Relaxed point defects in YF3 (P-3c1)

Each is one defect in a periodic cell, named by the atoms that it adds and removes. Nearby atoms may have rearranged, and its site needn't be the most stable one. Unless it was free, the lattice is the bulk crystal's, which may come from another functional.

Y in place of one F atom (F53Y19, charge +2, atomic moments summing to 1.6 μB), loosely relaxed in r2SCAN:
72
Lattice="6.7654 0 -6.9504 -3.3827 5.859 -6.9504 3.3827 5.859 6.9504" pbc="T T T"
Y 3.39 5.84 -13.772
F 3.393 5.876 -8.81
Y 4.52 3.849 -8.685
Y 1.061 5.874 -8.699
Y 4.565 7.899 -8.678
F 6.111 2.107 -7.496
F 1.967 4.083 -7.499
F -1.242 5.392 -7.506
F 5.657 5.514 -7.499
F 2.538 7.993 -7.513
F 5.291 10.063 -7.544
F 4.266 3.686 -6.382
F 1.06 6.194 -6.381
F 4.802 7.693 -6.378
F -0.007 3.909 -5.705
F 6.781 3.895 -5.712
F 3.394 9.78 -5.747
Y 2.225 3.84 -5.261
F 3.377 5.85 -5.278
Y 5.69 5.827 -5.265
Y 2.27 7.882 -5.271
Y 5.503 2.185 -5.052
Y 5.508 9.507 -5.056
Y -0.764 5.874 -5.001
F 3.306 1.947 -4.788
F 6.794 7.72 -4.807
F 0.091 7.879 -4.759
F 7.559 2.178 -3.99
F 0.779 2.261 -4.033
F -1.932 4.185 -4.024
F 4.868 4.15 -3.97
F 1.165 5.424 -3.973
F 7.799 5.418 -4.039
F 4.102 8.009 -3.961
F 1.591 9.885 -4.036
F 4.475 11.316 -4.023
F 5.665 6.32 -2.954
F 2.346 0.416 -2.935
F 5.167 1.85 -2.891
F 2.619 3.639 -2.944
F -0.953 6.338 -2.87
F 1.85 7.606 -2.924
F 8.534 7.757 -2.949
F -0.791 9.427 -2.946
F 5.949 9.421 -2.887
F 6.724 3.88 -2.19
F -0.027 3.953 -2.196
F 3.428 9.762 -2.164
Y 1.255 2.132 -1.882
Y 7.622 5.901 -1.9
Y 1.224 9.53 -1.883
Y 4.523 3.826 -1.676
F 3.378 5.846 -1.676
Y 1.063 5.863 -1.654
Y 4.546 7.864 -1.675
F 3.376 1.926 -1.189
F 6.758 7.831 -1.174
F -0.006 7.814 -1.149
F 1.91 3.968 -0.561
F 5.708 5.532 -0.572
F 2.509 8.051 -0.556
F 7.956 6.334 0.506
F 1.569 1.625 0.615
F 4.224 3.765 0.564
F 1.179 6.15 0.568
F 4.766 7.645 0.572
F 0.725 9.569 0.566
Y 2.212 3.847 1.739
Y 5.707 5.831 1.731
Y 2.236 7.864 1.731
F 3.393 5.851 1.866
F 3.286 5.901 4.846

Y in place of one F atom (F53Y19, charge +4), loosely relaxed in r2SCAN:
72
Lattice="6.7654 0 -6.9504 -3.3827 5.859 -6.9504 3.3827 5.859 6.9504" pbc="T T T"
F 3.52 5.921 -12.399
F 1.558 5.917 -10.889
F 3.787 5.47 -9.132
Y 4.605 3.441 -8.954
Y 0.74 5.865 -8.883
Y 4.703 8.041 -8.878
F 2.441 7.363 -8.651
F 5.865 1.975 -7.633
F 1.816 4.295 -7.568
F -1.081 5.623 -7.568
F 5.412 9.892 -7.456
F 5.469 5.926 -7.218
Y 3.306 5.844 -7.097
F 4.125 3.771 -6.638
F 3.876 7.876 -6.612
F 1.326 6.496 -6.386
F 6.735 3.862 -5.914
F -0.016 4.009 -5.8
Y 5.623 1.955 -5.359
Y -0.992 5.932 -5.205
Y 5.735 9.887 -5.187
F 3.504 9.978 -5.239
Y 2.04 3.69 -5.039
F 3.527 5.556 -4.966
Y 5.915 5.711 -4.974
F 6.615 7.822 -5.047
Y 2.191 8.173 -4.945
F 3.413 1.951 -4.832
F -0.045 7.904 -4.821
F -1.873 4.036 -4.109
F 7.434 2.208 -4.03
F 0.632 2.26 -3.959
F 1.064 5.453 -4.029
F 4.177 7.803 -4.015
F 1.31 10.065 -4.033
F 5.084 3.708 -3.92
F 7.794 5.206 -3.949
F 8.462 7.476 -3.155
F 2.294 0.474 -3.072
F 5.887 9.33 -2.986
F 2.517 3.58 -2.939
F -0.887 6.408 -2.94
F 1.658 7.788 -2.886
F -0.831 9.524 -2.936
F 5.745 6.111 -2.847
F 3.302 9.713 -2.326
F 3.277 5.94 -2.134
F -0.003 3.967 -1.938
F 6.674 3.911 -1.79
Y 4.543 7.806 -1.775
Y 1.206 2.015 -1.706
Y 4.409 4.034 -1.738
Y 7.887 5.799 -1.695
Y 1.048 5.957 -1.701
Y 1.095 9.731 -1.705
F 3.437 2.009 -1.369
F 6.723 7.702 -1.21
F -0.008 7.861 -1.073
F 2.222 4.183 -0.605
F 2.539 7.911 -0.631
F 5.308 5.715 -0.539
F 1.5 1.923 0.505
F 4.51 3.605 0.489
F 7.787 6.12 0.548
F 0.928 9.609 0.519
F 1.092 6.096 0.619
F 4.775 7.845 0.584
Y 2.24 3.899 1.627
F 3.337 5.915 1.628
Y 5.584 5.935 1.629
Y 2.177 7.927 1.57
F 3.411 5.872 5.083

Y in place of one F atom (F53Y19, charge -2), loosely relaxed in r2SCAN:
72
Lattice="6.7654 0 -6.9504 -3.3827 5.859 -6.9504 3.3827 5.859 6.9504" pbc="T T T"
F 3.374 5.865 -12.162
F 3.4 5.832 -9.312
Y 4.542 3.828 -8.764
Y 1.058 5.946 -8.756
Y 4.528 7.91 -8.763
F 5.925 2.146 -7.551
F 5.682 5.51 -7.552
F 1.912 4.06 -7.528
F -1.134 5.517 -7.519
F 5.327 9.951 -7.534
Y 3.374 5.905 -6.964
F 4.23 3.659 -6.387
F 4.959 7.674 -6.379
F 1.049 6.201 -6.327
F 6.751 3.932 -5.772
F 3.385 9.789 -5.78
F -0.005 3.911 -5.74
Y 5.597 2.061 -5.266
Y -1.047 5.851 -5.232
Y 2.152 7.974 -5.183
Y 5.571 9.692 -5.235
Y 2.22 3.864 -5.145
Y 5.73 5.891 -5.138
F 3.366 1.932 -4.832
F -0.072 7.84 -4.791
F 6.811 7.853 -4.763
F 3.365 5.909 -4.634
F 7.539 2.287 -4.071
F -1.829 4.045 -4.061
F 4.404 11.279 -4.065
F 0.722 2.215 -3.995
F 4.951 4.04 -4.019
F 0.994 5.413 -3.978
F 7.839 5.401 -3.999
F 4.176 8.177 -4.03
F 1.577 9.995 -3.992
F 5.145 1.85 -3.052
F 2.25 0.485 -2.988
F -1.008 6.307 -2.974
F 8.617 7.578 -2.978
F 5.947 9.424 -2.961
F -0.715 9.592 -3
F 2.594 3.598 -2.896
F 5.713 6.322 -2.905
F 1.85 7.674 -2.893
F 0.02 3.91 -2.169
F 6.771 3.939 -2.19
F 3.362 9.766 -2.154
Y 1.164 2.025 -1.741
Y 4.609 3.736 -1.7
Y 1.043 5.887 -1.732
F 3.37 5.886 -1.698
Y 7.81 5.879 -1.728
Y 4.535 7.9 -1.74
Y 1.158 9.711 -1.729
F 3.328 1.954 -1.198
F 0.013 7.835 -1.244
F 6.749 7.808 -1.218
F 1.904 4.07 -0.551
F 5.687 5.486 -0.562
F 2.535 8.056 -0.551
F 1.413 1.805 0.547
F 7.872 6.234 0.538
F 4.781 7.626 0.548
F 0.817 9.571 0.549
F 4.198 3.727 0.583
F 1.12 6.232 0.566
Y 2.169 3.865 1.71
Y 5.714 5.856 1.703
Y 2.239 7.898 1.711
F 3.373 5.856 1.781
F 3.379 5.875 5.204

Y in place of one F atom (F53Y19, charge -4), loosely relaxed in r2SCAN:
72
Lattice="6.7654 0 -6.9504 -3.3827 5.859 -6.9504 3.3827 5.859 6.9504" pbc="T T T"
F 3.353 5.946 -12.194
F 3.409 5.906 -9.326
Y 4.491 3.834 -8.768
Y 1.064 5.933 -8.752
Y 4.59 7.859 -8.483
F 5.629 5.536 -7.561
F 5.948 2.329 -7.488
F 1.668 3.813 -7.465
F -1.019 5.48 -7.514
F 5.238 9.999 -7.493
Y 3.234 5.769 -6.987
F 5.818 7.943 -6.458
F 4.083 3.534 -6.413
F 0.959 6.228 -6.34
F 6.671 4.016 -5.688
F 3.501 9.764 -5.683
F -0.072 3.908 -5.613
Y 2.297 7.899 -5.311
Y 5.554 2.118 -5.227
Y -1.057 5.919 -5.182
Y 5.522 6.085 -5.172
Y 5.729 9.737 -5.172
Y 2.162 3.79 -5.096
F 3.284 1.878 -4.705
F -0.052 7.882 -4.708
F 3.234 5.76 -4.611
F 6.957 7.886 -4.442
F 0.782 2.207 -4.069
F 7.573 2.281 -4.091
F 4.823 3.993 -4.063
F -1.978 4.118 -4.065
F 7.806 5.52 -4.061
F 4.411 8.012 -4.148
F 1.566 9.853 -4.072
F 4.396 11.361 -4.103
F 0.927 5.459 -4.011
F 5.152 1.85 -3.053
F -1.033 6.295 -2.947
F 2.243 7.5 -2.923
F 5.83 9.563 -2.9
F 2.483 3.753 -2.835
F 5.557 6.13 -2.844
F 6.81 3.844 -2.269
F -0.033 3.947 -2.266
F 3.353 9.759 -2.327
Y 1.047 2.06 -1.765
Y 7.814 5.79 -1.801
Y 1.089 5.868 -1.792
Y 4.438 7.857 -1.786
Y 1.208 9.874 -1.788
Y 4.634 3.726 -1.738
F 0.206 7.931 -1.612
F 3.233 1.949 -1.384
F 3.375 5.81 -1.421
F 6.744 7.745 -1.442
F 1.726 4.044 -0.509
F 5.824 5.313 -0.537
F 2.571 8.18 -0.533
F 1.476 1.801 0.513
F 4.125 3.702 0.523
F 1.132 6.326 0.47
F 7.829 6.375 0.489
F 4.805 7.431 0.481
F 0.857 9.655 0.521
Y 2.119 3.856 1.742
Y 5.727 5.781 1.695
Y 2.225 7.847 1.711
F 3.359 5.823 1.796
F 2.666 4.087 3.971
F 5.322 6.148 3.976
F 2.16 7.479 4.047
F 3.372 5.924 5.598

Y in place of one F atom (F53Y19, charge +3, atomic moments summing to 0.9 μB), loosely relaxed in r2SCAN:
72
Lattice="6.7654 0 -6.9504 -3.3827 5.859 -6.9504 3.3827 5.859 6.9504" pbc="T T T"
F 3.519 5.907 -12.415
F 1.563 5.902 -10.89
F 3.685 5.456 -9.145
Y 4.594 3.49 -8.929
Y 0.771 5.856 -8.855
Y 4.628 7.96 -8.832
F 2.389 7.432 -8.649
F 1.793 4.209 -7.685
F 5.879 1.98 -7.637
F -1.092 5.605 -7.581
F 5.43 9.913 -7.453
F 5.499 5.812 -7.258
Y 3.271 5.826 -7.042
F 4.14 3.727 -6.599
F 3.888 7.895 -6.543
F 1.261 6.533 -6.417
F 6.773 3.845 -5.888
F 0.017 4.024 -5.79
Y 5.628 1.953 -5.361
Y -0.969 5.929 -5.221
Y 5.713 9.88 -5.202
F 3.476 10.008 -5.233
Y 2.129 3.752 -5.093
F 6.609 7.819 -5.075
Y 5.917 5.705 -5.013
F 3.654 5.589 -4.875
Y 2.191 8.178 -4.94
F 3.432 1.942 -4.814
F -0.049 7.902 -4.785
F -1.849 4.043 -4.105
F 1.109 5.509 -4.051
F 1.265 10.061 -4.051
F 0.637 2.25 -3.965
F 7.429 2.162 -4.024
F 7.807 5.223 -3.957
F 4.142 7.864 -3.977
F 5.121 3.682 -3.903
F 2.307 0.46 -3.073
F 8.441 7.517 -3.147
F 2.524 3.616 -2.951
F 5.931 9.277 -3.039
F 5.751 6.125 -2.861
F -0.909 6.357 -2.937
F 1.639 7.798 -2.877
F -0.866 9.484 -2.912
F 3.256 9.732 -2.363
F 3.283 5.958 -2.069
F 0.008 3.956 -1.972
F 6.681 3.923 -1.784
Y 4.552 7.849 -1.773
Y 1.208 2.018 -1.736
Y 4.412 4.019 -1.74
Y 7.884 5.801 -1.703
Y 1.033 5.959 -1.705
Y 1.061 9.713 -1.697
F 3.398 2.008 -1.386
F 6.735 7.71 -1.212
F -0.039 7.841 -1.066
F 2.206 4.177 -0.601
F 2.55 7.961 -0.625
F 5.315 5.706 -0.532
F 1.521 1.913 0.502
F 4.493 3.582 0.485
F 7.786 6.124 0.541
F 0.936 9.604 0.532
F 1.116 6.114 0.613
F 4.78 7.843 0.594
Y 2.255 3.891 1.64
F 3.343 5.919 1.623
Y 5.582 5.965 1.635
Y 2.205 7.953 1.575
F 3.401 5.872 5.044

Y in place of one F atom (F53Y19, charge +1, atomic moments summing to 2.5 μB), relaxed in r2SCAN:
72
Lattice="6.7654 0 -6.9504 -3.3827 5.859 -6.9504 3.3827 5.859 6.9504" pbc="T T T"
Y 3.383 5.857 -13.73
F 3.384 5.859 -8.798
Y 4.539 3.833 -8.69
Y 1.05 5.87 -8.691
Y 4.56 7.875 -8.691
F 6.043 2.119 -7.522
F 1.953 4.078 -7.501
F -1.185 5.423 -7.525
F 5.644 5.51 -7.501
F 2.555 7.992 -7.501
F 5.29 10.029 -7.522
F 4.241 3.695 -6.379
F 1.079 6.201 -6.38
F 4.826 7.681 -6.38
F -0.004 3.906 -5.727
F 6.769 3.903 -5.726
F 3.384 9.767 -5.726
F 3.382 5.858 -5.263
Y 2.243 7.878 -5.25
Y 2.203 3.859 -5.249
Y 5.701 5.834 -5.25
Y 5.483 2.177 -5.071
Y -0.854 5.882 -5.069
Y 5.52 9.515 -5.07
F 3.293 1.973 -4.763
F 6.791 7.721 -4.766
F 0.063 7.882 -4.763
F 7.554 2.186 -4.006
F 0.777 2.261 -4.026
F -1.88 4.085 -4.004
F 4.881 4.164 -3.958
F 1.166 5.407 -3.959
F 7.803 5.404 -4.027
F 4.101 8 -3.958
F 1.569 9.913 -4.027
F 4.478 11.304 -4.004
F 2.384 0.443 -2.941
F 5.184 1.849 -2.887
F 2.626 3.628 -2.936
F -0.986 6.307 -2.886
F 5.695 6.319 -2.935
F 1.828 7.629 -2.936
F 8.568 7.704 -2.941
F -0.807 9.431 -2.94
F 5.956 9.418 -2.888
F -0.008 3.942 -2.168
F 6.738 3.881 -2.171
F 3.421 9.752 -2.169
Y 1.256 2.117 -1.852
Y 7.688 5.887 -1.852
Y 1.208 9.572 -1.853
Y 4.53 3.838 -1.681
Y 1.059 5.876 -1.68
F 3.383 5.858 -1.729
Y 4.561 7.861 -1.68
F 3.395 1.941 -1.187
F -0.016 7.808 -1.184
F 6.77 7.828 -1.184
F 1.939 4.029 -0.568
F 5.688 5.524 -0.568
F 2.522 8.024 -0.569
F 1.552 1.747 0.55
F 4.23 3.744 0.567
F 1.13 6.181 0.567
F 7.858 6.326 0.552
F 4.792 7.653 0.568
F 0.74 9.497 0.552
Y 2.203 3.844 1.731
Y 5.72 5.845 1.731
Y 2.226 7.89 1.731
F 3.385 5.86 1.813
F 3.38 5.861 4.814

Y in place of one F atom (F53Y19, charge -1, atomic moments summing to 1 μB), loosely relaxed in r2SCAN:
72
Lattice="6.7654 0 -6.9504 -3.3827 5.859 -6.9504 3.3827 5.859 6.9504" pbc="T T T"
F 3.374 5.863 -12.13
F 3.411 5.77 -9.287
Y 4.569 3.768 -8.808
Y 1.02 5.933 -8.763
Y 4.578 7.97 -8.801
F 1.941 4.104 -7.553
F 5.652 5.473 -7.573
F 5.901 2.161 -7.545
F -1.128 5.536 -7.526
F 5.317 9.927 -7.536
Y 3.371 5.927 -6.969
F 4.186 3.674 -6.366
F 4.954 7.651 -6.359
F 1.061 6.216 -6.307
F -0.002 3.915 -5.775
F 6.745 3.927 -5.773
F 3.384 9.791 -5.788
Y 5.604 2.052 -5.254
Y -1.051 5.858 -5.232
Y 2.128 8.018 -5.157
Y 5.574 9.696 -5.23
Y 2.171 3.789 -5.106
Y 5.754 5.879 -5.13
F 3.375 1.921 -4.814
F -0.08 7.855 -4.805
F 6.82 7.853 -4.78
F 3.347 5.915 -4.661
F 7.538 2.296 -4.066
F -1.805 4.044 -4.06
F 4.396 11.259 -4.053
F 0.733 2.249 -4.009
F 4.944 4.041 -4.013
F 0.989 5.381 -3.979
F 7.865 5.421 -3.995
F 4.151 8.184 -4.024
F 1.566 9.995 -3.991
F 2.244 0.49 -2.987
F 5.166 1.835 -3.037
F -1.008 6.325 -2.978
F 8.624 7.613 -2.967
F 5.969 9.388 -2.974
F -0.725 9.572 -2.988
F 2.598 3.582 -2.905
F 5.729 6.337 -2.914
F 1.816 7.677 -2.902
F 0.022 3.896 -2.165
F 6.772 3.961 -2.202
F 3.359 9.752 -2.137
Y 4.536 7.881 -1.751
Y 1.169 2.018 -1.724
Y 4.606 3.749 -1.706
Y 1.047 5.881 -1.738
F 3.37 5.879 -1.734
Y 7.813 5.89 -1.723
Y 1.155 9.707 -1.72
F 3.34 1.959 -1.182
F 0.012 7.825 -1.215
F 6.754 7.817 -1.205
F 1.916 4.062 -0.556
F 5.677 5.514 -0.567
F 2.532 8.024 -0.555
F 1.388 1.803 0.549
F 7.881 6.22 0.544
F 0.827 9.59 0.549
F 4.21 3.747 0.584
F 1.11 6.204 0.563
F 4.811 7.677 0.553
Y 2.167 3.885 1.702
Y 5.718 5.855 1.701
Y 2.232 7.896 1.695
F 3.386 5.879 1.764
F 3.371 5.875 5.214

Y in place of one F atom (F53Y19, charge -3, atomic moments summing to 0.8 μB), loosely relaxed in r2SCAN:
72
Lattice="6.7654 0 -6.9504 -3.3827 5.859 -6.9504 3.3827 5.859 6.9504" pbc="T T T"
F 3.37 5.9 -12.214
F 3.417 5.882 -9.345
Y 4.527 3.826 -8.786
Y 1.072 5.939 -8.764
Y 4.566 7.918 -8.676
F 5.676 5.474 -7.553
F 5.954 2.298 -7.5
F 1.758 3.937 -7.475
F -1.041 5.451 -7.484
F 5.232 9.989 -7.505
Y 3.311 5.82 -6.981
F 4.125 3.566 -6.403
F 5.45 7.843 -6.441
F 1.011 6.232 -6.345
F 6.703 3.982 -5.675
F 3.449 9.76 -5.676
F -0.036 3.914 -5.638
Y 5.565 2.083 -5.236
Y -1.055 5.896 -5.196
Y 2.208 7.927 -5.231
Y 5.666 9.702 -5.201
Y 2.183 3.818 -5.092
Y 5.623 5.99 -5.091
F 3.312 1.905 -4.714
F -0.063 7.863 -4.708
F 3.265 5.785 -4.596
F 6.897 7.857 -4.542
F 0.796 2.2 -4.064
F 7.577 2.256 -4.086
F 4.848 4.003 -4.054
F -1.93 4.064 -4.083
F 7.828 5.509 -4.052
F 4.345 8.01 -4.12
F 1.538 9.899 -4.062
F 4.409 11.366 -4.107
F 0.952 5.473 -4.011
F 5.179 1.86 -3.045
F -1.028 6.28 -2.952
F 2.12 7.584 -2.898
F 5.86 9.53 -2.924
F 2.508 3.723 -2.844
F 5.597 6.172 -2.825
F -0.009 3.929 -2.277
F 6.782 3.906 -2.294
F 3.371 9.773 -2.31
Y 1.078 2.048 -1.764
Y 7.819 5.822 -1.772
Y 1.06 5.869 -1.77
Y 4.47 7.889 -1.774
Y 1.211 9.819 -1.778
Y 4.621 3.747 -1.725
F 3.364 5.853 -1.479
F 0.128 7.907 -1.496
F 3.261 1.942 -1.351
F 6.753 7.776 -1.393
F 1.752 4.056 -0.513
F 5.791 5.345 -0.519
F 2.588 8.188 -0.535
F 1.477 1.799 0.52
F 4.119 3.688 0.537
F 1.111 6.34 0.491
F 7.835 6.354 0.496
F 4.831 7.511 0.486
F 0.802 9.545 0.515
Y 2.144 3.862 1.732
Y 5.724 5.822 1.707
Y 2.229 7.875 1.712
F 3.365 5.843 1.768
F 2.649 3.99 3.975
F 5.399 6.175 3.989
F 2.098 7.514 4.024
F 3.377 5.904 5.516
